Relaxed structures: P41212 Ti5Si4(001) on Pnma NiSi(001)

3 cells of Ti5Si4(001) on 8 of NiSi(001), with [100] along [010]; the film is strained by +2.0% and −0.3% in the plane and −0.3% along its normal. The learned potential PET-MAD placed the film on the substrate, for up to three pairs of terminations. DFT then relaxed up to 6 Å on each side of the interface, with the rest of the substrate held and the rest of the film rigid, and the same atoms of each slab alone.

The interface (80 Ni, 128 Si and 60 Ti atoms), relaxed in r2SCAN+rVV10:
268
Lattice="6.657 0 0 0 20.4359 0 0 0 38.4" pbc="T T F"
Si 2.498 0.936 6.629
Si 5.826 0.936 6.629
Si 2.498 6.045 6.629
Si 5.826 6.045 6.629
Si 2.498 11.154 6.629
Si 5.826 11.154 6.629
Si 2.498 16.263 6.629
Si 5.826 16.263 6.629
Ni 0.832 2.421 7.046
Ni 4.16 2.421 7.046
Ni 0.832 7.53 7.046
Ni 4.16 7.53 7.046
Ni 0.832 12.639 7.046
Ni 4.16 12.639 7.046
Ni 0.832 17.748 7.046
Ni 4.16 17.748 7.046
Ni 0.833 5.022 7.708
Ni 4.161 5.022 7.708
Ni 0.833 10.131 7.708
Ni 4.161 10.131 7.708
Ni 0.833 15.24 7.708
Ni 4.161 15.24 7.708
Ni 0.833 20.349 7.708
Ni 4.161 20.349 7.708
Si 2.496 3.463 8.183
Si 5.825 3.463 8.183
Si 2.496 8.572 8.183
Si 5.825 8.572 8.183
Si 2.496 13.681 8.183
Si 5.825 13.681 8.183
Si 2.496 18.79 8.183
Si 5.825 18.79 8.183
Si 0.832 1.612 9.201
Si 4.161 1.612 9.201
Si 0.832 6.721 9.201
Si 4.161 6.721 9.201
Si 0.832 11.83 9.201
Si 4.161 11.83 9.201
Si 0.832 16.939 9.201
Si 4.161 16.939 9.201
Ni 2.496 0.024 9.756
Ni 5.825 0.024 9.756
Ni 2.496 5.133 9.756
Ni 5.825 5.133 9.756
Ni 2.496 10.242 9.756
Ni 5.825 10.242 9.756
Ni 2.496 15.351 9.756
Ni 5.825 15.351 9.756
Ni 2.496 2.599 10.416
Ni 5.825 2.599 10.416
Ni 2.496 7.708 10.416
Ni 5.825 7.708 10.416
Ni 2.496 12.816 10.416
Ni 5.825 12.816 10.416
Ni 2.496 17.925 10.416
Ni 5.825 17.925 10.416
Si 0.833 4.193 11.013
Si 4.161 4.193 11.013
Si 0.833 9.302 11.013
Si 4.161 9.302 11.013
Si 0.833 14.411 11.013
Si 4.161 14.411 11.013
Si 0.833 19.52 11.013
Si 4.161 19.52 11.013
Si 2.496 0.914 11.928
Si 5.825 0.914 11.928
Si 2.496 6.023 11.928
Si 5.825 6.023 11.928
Si 2.496 11.132 11.928
Si 5.825 11.132 11.928
Si 2.496 16.241 11.928
Si 5.825 16.241 11.928
Ni 0.832 2.513 12.516
Ni 4.161 2.513 12.516
Ni 0.832 7.622 12.516
Ni 4.161 7.622 12.516
Ni 0.832 12.731 12.516
Ni 4.161 12.731 12.516
Ni 0.832 17.84 12.516
Ni 4.161 17.84 12.516
Ni 0.832 5.068 13.199
Ni 4.161 5.068 13.199
Ni 0.832 10.177 13.199
Ni 4.161 10.177 13.199
Ni 0.832 15.286 13.199
Ni 4.161 15.286 13.199
Ni 0.832 20.395 13.199
Ni 4.161 20.395 13.199
Si 2.496 3.469 13.787
Si 5.825 3.469 13.787
Si 2.496 8.578 13.787
Si 5.825 8.578 13.787
Si 2.496 13.687 13.787
Si 5.825 13.687 13.787
Si 2.496 18.796 13.787
Si 5.825 18.796 13.787
Si 4.14 1.612 14.647
Si 4.165 6.684 14.673
Si 4.174 11.815 14.747
Si 0.801 11.874 14.717
Si 0.848 16.947 14.698
Si 4.166 17.011 14.749
Si 0.809 1.599 14.795
Si 0.844 6.792 14.762
Ni 5.751 0.012 15.31
Ni 2.429 5.114 15.341
Ni 5.894 5.142 15.252
Ni 2.409 10.248 15.285
Ni 2.544 15.385 15.294
Ni 5.791 15.364 15.343
Ni 2.56 0.036 15.367
Ni 5.898 10.242 15.388
Ni 5.673 2.579 15.907
Ni 2.622 7.686 15.93
Ni 2.605 2.583 16.011
Ni 5.701 7.757 15.97
Ni 2.49 12.846 15.958
Ni 5.809 12.794 16.038
Ni 5.907 17.943 15.955
Ni 2.441 17.971 16.004
Si 0.792 3.851 16.582
Si 4.197 4.231 16.604
Si 4.14 9.376 16.606
Si 0.855 14.436 16.59
Si 0.793 19.625 16.593
Si 0.843 8.995 16.694
Si 4.144 14.419 16.66
Si 4.172 19.347 16.73
Si 5.838 6.04 17.341
Si 2.405 11.132 17.388
Si 2.613 5.985 17.522
Si 2.505 16.262 17.476
Si 5.893 16.26 17.537
Si 2.584 0.879 17.573
Si 6.003 1.542 17.842
Si 5.769 11.266 17.81
Ni 0.856 17.868 18
Ni 4.101 7.634 18.099
Ni 0.986 12.757 18.092
Ni 3.941 12.775 18.204
Ni 4.046 2.641 18.291
Ni 0.779 5.054 18.456
Ni 1.395 2.554 18.576
Ni 6.576 7.733 18.664
Ni 0.953 10.048 18.721
Ni 3.87 10.201 18.738
Ni 3.328 18.038 18.679
Ni 4.438 0.071 18.793
Ni 4.458 5.144 18.82
Ni 0.911 15.336 18.797
Ni 4.193 15.341 18.796
Ni 0.551 20.378 18.773
Si 5.563 18.515 18.872
Si 2.106 7.972 19.054
Si 5.866 13.724 19.128
Si 5.968 3.413 19.493
Si 2.481 4.374 19.677
Si 2.574 13.787 19.777
Si 5.626 9.548 19.89
Si 2.53 20.157 19.883
Si 4.915 7.136 20.252
Si 2.642 16.334 20.29
Si 3.164 2.201 20.365
Si 2.558 9.774 20.531
Ti 0.685 11.813 20.485
Ti 0.892 18.311 20.513
Ti 0.241 5.583 20.65
Si 5.737 20.244 20.802
Ti 4.133 11.587 21.117
Ti 4.143 18.334 21.143
Ti 0.918 1.351 21.247
Ti 0.759 8.241 21.309
Ti 4.242 4.905 21.421
Si 5.588 13.461 21.405
Ti 0.769 14.986 21.424
Si 6.256 3.401 21.968
Si 6.079 16.959 22.026
Si 2.222 6.271 22.078
Si 6.152 10.256 22.114
Si 2.244 13.02 22.113
Si 2.235 19.702 22.195
Ti 4.043 15.084 22.383
Ti 4.25 1.233 22.48
Ti 4.193 8.171 22.531
Ti 2.077 3.607 22.662
Ti 1.983 10.44 22.848
Ti 1.987 17.149 22.812
Ti 6.522 19.345 23.267
Ti 6.553 5.73 23.381
Ti 6.614 12.533 23.459
Si 4.495 3.706 23.643
Si 4.448 10.603 23.629
Si 4.449 17.408 23.629
Si 1.856 1.025 23.737
Si 1.806 7.839 23.8
Si 1.796 14.631 23.82
Ti 6.57 2.414 24.329
Ti 3.213 5.77 24.378
Ti 6.52 9.247 24.369
Ti 3.206 12.61 24.428
Ti 6.52 16.074 24.377
Ti 3.22 19.42 24.453
Si 5.19 0.382 24.949
Si 5.147 7.209 24.953
Si 5.145 14.038 24.964
Si 1.234 4.385 25.11
Si 1.195 18.059 25.133
Si 1.219 11.21 25.181
Ti 3.184 2.396 25.493
Ti 3.192 9.221 25.467
Ti 3.177 16.05 25.49
Ti 5.345 4.614 25.907
Ti 5.345 11.426 25.907
Ti 5.345 18.238 25.907
Ti 0.868 0.04 26.286
Ti 0.868 6.852 26.286
Ti 0.868 13.664 26.286
Si 5.537 2.07 26.665
Si 5.537 8.882 26.665
Si 5.537 15.694 26.665
Si 2.835 4.833 26.855
Si 2.835 11.645 26.855
Si 2.835 18.457 26.855
Ti 4.232 6.796 27.343
Ti 4.232 13.608 27.343
Ti 4.232 20.42 27.343
Ti 0.855 3.393 27.444
Ti 0.855 10.205 27.444
Ti 0.855 17.017 27.444
Si 2.24 1.423 27.979
Si 2.24 8.236 27.979
Si 2.24 15.047 27.979
Si 6.218 5.503 28.159
Si 6.218 12.315 28.159
Si 6.218 19.127 28.159
Ti 4.241 3.424 28.509
Ti 4.241 10.236 28.509
Ti 4.241 17.047 28.509
Ti 6.399 1.224 28.933
Ti 6.399 8.036 28.933
Ti 6.399 14.848 28.933
Ti 1.922 5.845 29.392
Ti 1.922 12.657 29.392
Ti 1.922 19.468 29.392
Si 3.867 0.952 29.655
Si 3.867 7.764 29.655
Si 3.867 14.576 29.655
Si 6.593 3.786 29.798
Si 6.593 10.598 29.798
Si 6.593 17.41 29.798
Ti 1.938 2.418 30.413
Ti 1.938 9.229 30.413
Ti 1.938 16.041 30.413
Ti 5.279 5.892 30.494
Ti 5.279 12.704 30.494
Ti 5.279 19.516 30.494
Si 3.41 4.35 31.036
Si 3.41 11.162 31.036
Si 3.41 17.974 31.036
Ti 5.138 2.326 31.252
Ti 5.138 9.138 31.252
Ti 5.138 15.95 31.252
Si 0.531 0.53 31.36
Si 0.531 7.342 31.36
Si 0.531 14.154 31.36
Ti 2.999 0.037 31.82
Ti 2.999 6.849 31.82
Ti 2.999 13.661 31.82

The strained slab of P41212 Ti5Si4(001) alone (48 Si and 60 Ti atoms), relaxed in r2SCAN+rVV10:
108
Lattice="6.657 0 0 0 20.4359 0 0 0 25.6" pbc="T T F"
Si 2.681 2.895 7.053
Si 2.681 9.707 7.053
Si 2.681 16.519 7.053
Ti 0.869 4.78 7.202
Ti 0.869 11.592 7.203
Ti 0.869 18.404 7.203
Si 5.723 6.608 7.51
Si 5.723 13.42 7.51
Si 5.723 20.233 7.51
Ti 4.121 4.756 7.933
Ti 4.121 11.568 7.933
Ti 4.12 18.38 7.933
Ti 0.897 1.4 7.999
Ti 0.897 8.212 7.999
Ti 0.896 15.024 7.999
Si 6.113 3.328 8.64
Si 6.113 10.14 8.64
Si 6.113 16.952 8.64
Si 2.261 6.205 8.736
Si 2.261 13.017 8.736
Si 2.261 19.829 8.736
Ti 4.154 1.371 8.987
Ti 4.154 8.184 8.986
Ti 4.154 14.995 8.987
Ti 1.978 3.6 9.514
Ti 1.978 10.412 9.514
Ti 1.978 17.224 9.514
Ti 6.547 5.731 9.993
Ti 6.547 12.543 9.993
Ti 6.547 19.355 9.993
Si 4.467 3.758 10.278
Si 4.467 10.57 10.278
Si 4.467 17.382 10.278
Si 1.827 1.015 10.421
Si 1.827 7.827 10.421
Si 1.827 14.639 10.421
Ti 6.537 2.428 11.014
Ti 6.537 9.24 11.014
Ti 6.537 16.052 11.014
Ti 3.205 5.781 11.072
Ti 3.205 12.593 11.072
Ti 3.205 19.405 11.072
Si 5.136 0.411 11.575
Si 5.136 7.223 11.575
Si 5.136 14.035 11.575
Si 1.182 4.43 11.798
Si 1.182 11.242 11.798
Si 1.182 18.054 11.798
Ti 3.157 2.429 12.135
Ti 3.156 9.241 12.135
Ti 3.156 16.053 12.135
Ti 5.325 4.622 12.555
Ti 5.325 11.434 12.555
Ti 5.325 18.246 12.555
Ti 0.848 0.048 12.934
Ti 0.848 6.86 12.934
Ti 0.848 13.672 12.934
Si 5.517 2.077 13.313
Si 5.517 8.889 13.313
Si 5.517 15.701 13.313
Si 2.815 4.841 13.503
Si 2.815 11.653 13.503
Si 2.815 18.465 13.503
Ti 4.212 6.804 13.991
Ti 4.212 13.616 13.991
Ti 4.212 20.428 13.991
Ti 0.835 3.401 14.092
Ti 0.835 10.213 14.092
Ti 0.835 17.024 14.092
Si 2.22 1.431 14.627
Si 2.22 8.243 14.627
Si 2.22 15.055 14.627
Si 6.198 5.511 14.807
Si 6.198 12.323 14.807
Si 6.198 19.135 14.807
Ti 4.221 3.431 15.157
Ti 4.221 10.243 15.157
Ti 4.221 17.055 15.157
Ti 6.379 1.232 15.581
Ti 6.379 8.043 15.581
Ti 6.379 14.855 15.581
Ti 1.902 5.852 16.04
Ti 1.902 12.664 16.04
Ti 1.902 19.476 16.04
Si 3.847 0.96 16.303
Si 3.847 7.772 16.303
Si 3.847 14.584 16.303
Si 6.573 3.794 16.447
Si 6.573 10.606 16.447
Si 6.573 17.418 16.447
Ti 1.918 2.425 17.061
Ti 5.259 5.9 17.142
Ti 1.918 9.237 17.061
Ti 5.259 12.712 17.142
Ti 1.918 16.049 17.061
Ti 5.259 19.524 17.142
Si 3.39 4.357 17.684
Si 3.39 11.169 17.684
Si 3.39 17.981 17.684
Ti 5.118 2.334 17.9
Ti 5.118 9.146 17.9
Ti 5.118 15.958 17.9
Si 0.511 0.537 18.008
Si 0.511 7.349 18.008
Si 0.511 14.161 18.008
Ti 2.98 0.045 18.468
Ti 2.98 6.857 18.468
Ti 2.98 13.669 18.468
